Relaxed structures: Rh on Ga2AsSb(001)

The contact is strained to fit the semiconductor's face, in one or more orientations, and the learned potential PET-MAD chose the terminations. DFT then relaxed each cell, with the semiconductor's middle held.

A periodic cell with two interfaces (As23Ga46Rh92Sb21), relaxed in r2SCAN:
182
Lattice="4.1757 8.3514 0 -8.3514 4.1757 0 -1.1621 -4.1101 38.219" pbc="T T T"
Ga -2.088 2.088 0
Ga -6.264 6.264 0
Ga -2.088 6.264 0
Ga 2.088 6.264 0
Ga -2.088 10.439 0
Sb -4.176 2.088 1.579
Sb 0 2.088 1.579
Sb -4.176 6.264 1.579
Sb 0 6.264 1.579
Sb -4.176 10.439 1.579
Ga 0 0 3.158
Ga -4.176 4.176 3.158
Ga 0 4.176 3.158
Ga -4.176 8.351 3.158
Ga 0 8.351 3.158
As -6.264 4.176 4.531
As -2.088 4.176 4.531
As 2.088 4.176 4.531
As -2.088 8.351 4.531
As 2.088 8.351 4.531
Ga -1.983 2.07 5.804
Ga -6.219 6.28 5.947
Ga 2.077 6.261 5.92
Ga -2.077 6.265 6.001
Ga -2.088 10.442 5.959
Sb -4.018 1.845 7.385
Sb -0.044 2.549 7.442
Sb -4.24 10.075 7.536
Sb 0.034 6.25 7.636
Sb -4.189 6.884 7.552
Ga -7.695 4.235 8.302
Ga -4.252 4.314 8.54
Rh -0.303 8.353 9.21
Rh -0.667 1.518 9.887
As -5.898 1.799 9.998
Ga -0.983 3.916 9.99
Rh -3.401 2.571 10.058
Rh -6.094 4.081 10.088
Rh -4.431 6.296 10.106
Rh -4.503 10.974 10.106
Rh 0.616 5.81 10.184
Ga -1.841 6.518 10.237
Ga -5.522 8.665 10.19
As 1.779 8.21 10.335
As -6.913 6.203 10.903
Rh -3.018 8.499 10.959
Rh -2.367 4.631 11.922
Rh -0.03 0.338 12.318
Rh -6.552 2.461 12.344
As -4.196 3.129 12.331
Rh 1.463 3.946 12.288
Rh -2.864 1.118 12.421
Rh 2.111 6.91 12.365
Rh -5.586 5.161 12.61
Ga -0.122 5.834 12.625
Ga -0.835 2.668 12.663
Ga -3.607 6.764 12.665
Ga -1.185 8.465 12.7
Ga -4.597 9.339 12.681
Rh -1.734 6.49 14.392
Rh -4.922 1.816 14.49
Rh 0.884 1.942 14.45
Rh -8.432 2.75 14.451
Rh -2.642 3.019 14.458
Rh -5.256 7.457 14.489
Rh 0.546 7.776 14.47
Rh -2.987 8.784 14.527
Rh -1.41 0.722 14.589
Rh -0.386 4.257 14.582
Rh 1.837 5.529 14.607
As -6.285 3.934 14.655
Rh -3.946 5.19 14.657
Rh -3.158 1.226 16.449
Rh -1.206 8.262 16.447
Rh -1.854 -1.037 16.486
Rh -6.68 2.163 16.496
Rh -0.899 2.476 16.496
Rh 1.337 3.756 16.493
Rh -2.164 4.736 16.48
Rh -5.714 5.715 16.519
Rh 0.07 6.037 16.498
Rh -3.463 7.013 16.472
Rh -4.759 9.226 16.5
Rh 0.365 0.258 16.552
Rh -4.415 3.461 16.584
Rh -1.687 6.513 18.441
Rh 0.557 7.794 18.446
Rh -1.393 0.725 18.488
Rh -4.908 1.668 18.454
Rh 0.872 2.004 18.494
Rh -8.453 2.653 18.469
Rh -2.65 2.964 18.462
Rh -6.191 3.937 18.475
Rh -0.398 4.257 18.473
Rh -3.934 5.239 18.463
Rh 1.836 5.551 18.455
Rh -5.238 7.476 18.475
Rh -2.999 8.745 18.459
Rh 0.396 0.241 20.438
Rh -3.129 1.201 20.424
Rh -6.695 2.155 20.394
Rh -0.88 2.506 20.424
Rh -4.438 3.457 20.442
Rh -2.186 4.762 20.393
Rh -5.709 5.715 20.449
Rh 0.075 6.015 20.449
Rh -3.463 7.002 20.447
Rh -1.202 8.26 20.388
Rh -1.872 -1.044 20.461
Rh 1.384 3.754 20.455
Rh -4.772 9.231 20.464
Rh -4.935 1.696 22.281
Rh -2.664 3.018 22.331
Rh -0.387 4.259 22.346
Rh -3.954 5.22 22.334
Rh -2.965 8.749 22.324
Rh -3.664 -0.566 22.44
Rh -1.374 0.732 22.407
Rh 0.85 1.988 22.432
Rh -8.39 2.619 22.412
Rh -6.162 3.935 22.41
Rh 1.85 5.515 22.433
Rh -1.71 6.548 22.449
Rh -5.207 7.471 22.637
As -1.818 -1.079 24.057
Ga -3.27 1.37 24.078
As -1.983 4.741 24.124
Ga 1.237 3.773 24.332
Ga -5.831 5.596 24.338
Ga -4.174 9.091 24.438
Rh -5.478 0.092 24.547
Rh 0.395 0.096 24.534
Ga -5.864 2.63 24.506
Rh -1.156 2.536 24.595
Rh 0.147 6.085 24.693
Rh -3.57 6.424 24.735
Ga -3.549 -0.379 26.328
Rh -4.002 2.154 26.255
Rh 0.98 2.26 26.429
Rh -7.161 1.889 26.51
Rh -5.014 8.129 26.6
Sb -3.929 4.727 26.727
Sb -2.438 7.667 26.73
As 0.39 -0.038 26.879
Sb 0.967 5.055 26.972
Sb -1.596 2.624 27.278
Rh -1.3 -1.5 27.641
Rh -1.515 5.384 27.607
Sb -5.34 2.022 28.426
Sb -5.884 6.518 28.534
Rh -3.21 0.506 28.57
Ga -8.587 0.816 28.787
Ga -5.224 -0.85 29.331
Ga -1.097 -0.351 29.728
Rh 0.893 6.057 29.707
Ga -5.344 4.262 29.814
Ga -1.225 4.429 29.763
As 0.978 3.725 30.47
As -7.203 0.055 30.748
As -3.053 0.221 31.056
As -7.43 4.162 31.084
As -3.262 4.34 31.081
Ga -3.252 -2.011 32.199
Ga -7.39 2.033 32.315
Ga 0.912 2.124 32.345
Ga -3.271 6.458 32.318
Ga -3.256 2.287 32.386
Sb -1.162 -2.022 33.893
Sb -5.338 2.154 33.893
Sb -1.162 2.154 33.893
Sb -5.338 6.329 33.893
Sb -1.162 6.329 33.893
Ga -5.338 0.066 35.471
Ga -1.162 0.066 35.471
Ga -5.338 4.241 35.471
Ga -1.162 4.241 35.471
Ga -5.338 8.417 35.471
As -7.426 0.066 36.845
As -3.25 0.066 36.845
As -7.426 4.241 36.845
As -3.25 4.241 36.845
As 0.926 4.241 36.845

A periodic cell with two interfaces (As15Ga38Rh59Sb16), relaxed in r2SCAN:
128
Lattice="8.3514 0 0 0 8.3514 0 -3.2884 3.4426 35.8642" pbc="T T T"
Ga 2.088 2.088 0
Ga 6.264 2.088 0
Ga 2.088 6.264 0
Ga 6.264 6.264 0
Sb 0 2.088 1.579
Sb 4.176 2.088 1.579
Sb 0 6.264 1.579
Sb 4.176 6.264 1.579
Ga 0 4.176 3.158
Ga 4.176 4.176 3.158
Ga 0 8.351 3.158
Ga 4.176 8.351 3.158
As 2.088 4.176 4.531
As 6.264 4.176 4.531
As 2.088 8.351 4.531
As 6.264 8.351 4.531
Ga 2.114 2.054 5.831
Ga 6.276 2.094 5.879
Ga 2.009 6.289 6.032
Ga 6.191 6.288 5.951
Sb 4.181 1.59 7.417
Sb 0.045 1.953 7.423
Sb 4.161 6.821 7.598
Sb -0.149 6.587 7.679
Ga 1.413 4.409 8.727
Rh -0.244 8.546 9.354
Ga 5.691 9.028 9.645
Ga 3.197 2.87 9.714
Ga -0.323 2.828 9.949
As 5.283 5.498 9.88
As 2.233 8.3 10.035
Rh -0.494 5.431 10.09
Rh 4.052 1.231 11.428
Rh 1.307 1.661 11.472
Rh 6.881 1.485 11.633
Rh 4.133 4.152 11.56
Ga 7.019 7.275 11.645
Ga 1.489 4.171 11.724
Ga 4.284 7.003 11.752
Ga 6.693 4.056 11.852
As 1.437 7.14 12.06
Rh -0.071 5.585 13.158
Rh 2.789 5.665 13.38
Rh 5.447 2.749 13.525
Rh -0.018 2.831 13.52
Rh 2.762 2.802 13.499
Rh 5.535 5.654 13.495
Rh 5.534 8.41 13.5
Rh -0.005 8.479 13.483
Rh 2.77 8.471 13.552
Rh 1.35 4.243 15.286
Rh 4.129 4.249 15.308
Rh 6.934 4.255 15.271
Rh 1.344 7.001 15.28
Rh 4.149 7.021 15.329
Rh 6.932 7.017 15.28
Rh 1.372 9.829 15.408
Rh 4.132 9.819 15.414
Rh 6.923 9.815 15.367
Rh -0.045 5.626 17.137
Rh -0.06 2.903 17.16
Rh 2.771 2.942 17.191
Rh 5.544 2.931 17.19
Rh 2.731 5.635 17.17
Rh 5.543 5.641 17.154
Rh -0.041 8.345 17.18
Rh 2.735 8.332 17.181
Rh 5.549 8.367 17.169
Rh -1.463 9.818 18.946
Rh 1.376 9.824 18.928
Rh 4.154 9.795 18.939
Rh -1.442 4.298 19.089
Rh 1.339 4.281 19.062
Rh 4.162 4.301 19.079
Rh -1.446 6.975 19.08
Rh 1.344 6.968 19.058
Rh 4.164 7 19.078
Rh -0.044 2.801 20.728
Rh 2.747 2.814 20.734
Rh 2.74 8.449 20.731
Rh -0.035 8.48 20.686
Rh 5.519 2.839 20.777
Rh 5.541 8.43 20.821
Rh -0.064 5.624 20.997
Rh 2.77 5.647 20.973
Rh 5.536 5.643 21.037
Rh 4.11 9.844 22.747
Rh 1.331 9.81 22.837
Rh -1.45 9.852 22.836
Ga -0.19 7.561 22.856
Ga 2.709 3.625 23.039
Ga -0.07 3.665 22.967
Ga 2.76 7.656 23.039
Ga 5.539 3.573 23.155
Rh 4.162 5.626 23.3
Ga 5.501 7.74 23.25
Rh 1.372 5.621 23.351
Rh -1.442 5.611 23.801
Rh 1.117 7.908 24.99
Rh 5.326 9.678 25.229
Sb 2.761 9.954 25.18
Sb -0.482 9.876 25.353
Sb 0.377 5.459 25.679
Sb 5.096 5.506 25.712
Ga 5.123 3.044 27.025
Ga 5.145 7.968 26.977
Ga 0.804 3.276 27.164
Ga 0.902 7.692 27.393
As 2.978 3.39 28.487
As -1.252 3.413 28.607
As -1.243 7.64 28.616
As 3.079 7.633 28.567
Ga 2.986 5.494 29.911
Ga 2.967 9.71 29.949
Ga -1.21 5.521 29.954
Ga -1.202 9.71 29.99
Sb 0.887 5.531 31.538
Sb 5.063 5.531 31.538
Sb 0.887 9.706 31.538
Sb 5.063 9.706 31.538
Ga 0.887 3.443 33.117
Ga 5.063 3.443 33.117
Ga 0.887 7.618 33.117
Ga 5.063 7.618 33.117
As -1.201 3.443 34.49
As 2.975 3.443 34.49
As -1.201 7.618 34.49
As 2.975 7.618 34.49

A periodic cell with two interfaces (As16Ga32Rh69Sb17), relaxed in r2SCAN:
134
Lattice="8.3514 0 0 0 8.3514 0 -1.4753 4.4394 36.152" pbc="T T T"
Ga 2.088 2.088 0
Ga 6.264 2.088 0
Ga 2.088 6.264 0
Ga 6.264 6.264 0
Sb 0 2.088 1.579
Sb 4.176 2.088 1.579
Sb 0 6.264 1.579
Sb 4.176 6.264 1.579
Ga 0 4.176 3.158
Ga 4.176 4.176 3.158
Ga 0 8.351 3.158
Ga 4.176 8.351 3.158
As 2.088 4.176 4.531
As 6.264 4.176 4.531
As 2.088 8.351 4.531
As 6.264 8.351 4.531
Ga 2.091 2.054 5.888
Ga 6.235 2.071 5.957
Ga 6.397 6.365 6.032
Ga 2.005 6.486 6.166
Sb 0.104 4.668 6.909
Sb -0.014 1.243 7.399
Sb 4.097 1.77 7.578
Sb 4.251 6.434 7.615
Rh -0.02 7.061 7.819
Ga 6.471 7.77 9.374
Rh 4.003 8.267 9.47
Sb 7.63 5.094 9.554
Ga 1.413 7.595 9.737
Ga 2.86 2.274 9.936
As 5.446 3.091 9.884
As 2.505 5.057 9.882
Rh 5.006 5.534 10.012
As 0.017 1.735 10.151
Rh 1.055 3.508 11.28
Rh 7.561 8.363 11.598
Rh 2.76 6.706 11.683
Rh 1.846 9.216 11.66
Rh 4.423 1.752 11.761
Rh 6.89 2.61 11.829
Rh 0.186 5.955 11.819
Ga 5.107 7.689 11.78
Rh 3.542 4.221 11.905
As 6.114 5.034 12.179
Rh 0.253 1.715 13.705
Rh 2.713 2.557 13.719
Rh 1.882 5.08 13.696
Rh 6.894 6.795 13.732
Rh 1.05 7.584 13.676
Rh 3.536 8.433 13.713
Rh 5.217 3.372 13.786
Rh -0.541 4.202 13.778
Rh 4.393 5.927 13.773
Rh 6.067 9.262 13.756
Rh 0.23 5.902 15.648
Rh 5.231 7.586 15.635
Rh 6.924 2.562 15.664
Rh 1.075 3.371 15.657
Rh 3.536 4.232 15.653
Rh 6.069 5.075 15.651
Rh 2.699 6.753 15.655
Rh -0.59 8.417 15.656
Rh 1.883 9.238 15.668
Rh 4.385 10.071 15.669
Rh 2.731 2.564 17.614
Rh 5.224 3.414 17.59
Rh -0.623 4.229 17.57
Rh 1.879 5.056 17.593
Rh 4.397 5.911 17.571
Rh 6.893 6.749 17.601
Rh 1.066 7.551 17.595
Rh 3.562 8.403 17.586
Rh 6.059 9.253 17.588
Rh 0.225 10.06 17.617
Rh 6.902 2.562 19.536
Rh 1.072 3.407 19.536
Rh 3.553 4.237 19.54
Rh 6.035 5.06 19.534
Rh 0.216 5.901 19.529
Rh 2.734 6.74 19.513
Rh 5.227 7.576 19.547
Rh -0.609 8.398 19.529
Rh 1.899 9.232 19.55
Rh 4.399 10.068 19.505
Rh 5.248 3.387 21.427
Rh -0.606 4.239 21.414
Rh 6.914 6.73 21.398
Rh 0.197 10.09 21.384
Rh 1.869 5.068 21.457
Rh 4.369 5.908 21.483
Rh 1.052 7.579 21.484
Rh 3.567 8.408 21.468
Rh 6.048 9.233 21.497
Rh 2.739 10.905 21.462
Ga 6.049 4.986 23.235
Ga 1.084 3.491 23.276
Rh 2.701 6.795 23.34
Ga -0.638 8.384 23.27
Rh 4.393 10.01 23.373
Rh 3.581 4.224 23.544
Rh 1.721 9.314 23.475
Rh 7.006 10.931 23.519
Rh 5.393 7.402 23.622
Rh 0.057 5.893 23.709
Ga 3.572 8.356 25.049
Sb 5.236 3.158 25.381
Sb 2.049 5.418 25.368
Sb 0.152 10.155 25.507
Sb 6.829 6.637 25.678
Rh 2.737 10.688 25.695
Ga 6.549 4.556 27.399
Ga 7.208 8.63 27.424
Ga 2.55 3.891 27.599
Ga 2.873 9.167 27.553
As 0.415 4.356 28.798
As 4.986 8.703 28.791
As 4.613 4.527 28.925
As 0.812 8.546 28.91
Ga 0.616 6.426 30.229
Ga 4.789 6.636 30.237
Ga 0.591 10.664 30.248
Ga 4.806 10.754 30.245
Sb 2.7 6.527 31.826
Sb 6.876 6.527 31.826
Sb 2.7 10.703 31.826
Sb 6.876 10.703 31.826
Ga 2.7 4.439 33.404
Ga 6.876 4.439 33.404
Ga 2.7 8.615 33.404
Ga 6.876 8.615 33.404
As 0.613 4.439 34.778
As 4.788 4.439 34.778
As 0.613 8.615 34.778
As 4.788 8.615 34.778
